Relaxed structures from a DFT study of gaseous GeHF2Cl; name: chlorodifluorogermane

They can include metastable forms and fragments. An ion may have rearranged or come apart. Learned potentials proposed many of the starting structures.

The neutral form of GeHF2Cl (1 Cl, 2 F, 1 Ge and 1 H atoms, singlet), relaxed in ωB97X-D3(BJ):
5
pbc="F F F"
Ge 0.112 -0.043 -0.011
H 1.277 -0.783 -0.639
F 0.502 1.612 0.226
F -0.223 -0.659 1.556
Cl -1.668 -0.128 -1.132

The cation of GeHF2Cl (1 Cl, 2 F, 1 Ge and 1 H atoms, charge +1, doublet), relaxed in ωB97X-D3(BJ):
5
pbc="F F F"
Ge 0.325 0.019 0.121
H 1.471 -0.535 -0.688
F 0.177 1.677 0.339
F -0.311 -0.853 1.412
Cl -1.662 -0.307 -1.183

The anion of GeHF2Cl (1 Cl, 2 F, 1 Ge and 1 H atoms, charge -1, doublet), relaxed in ωB97X-D3(BJ):
5
pbc="F F F"
Ge -0.165 -0.2 0.171
H 1.091 -0.779 -0.561
F 0.238 1.52 0.369
F 0.312 -0.68 1.885
Cl -1.477 0.139 -1.864
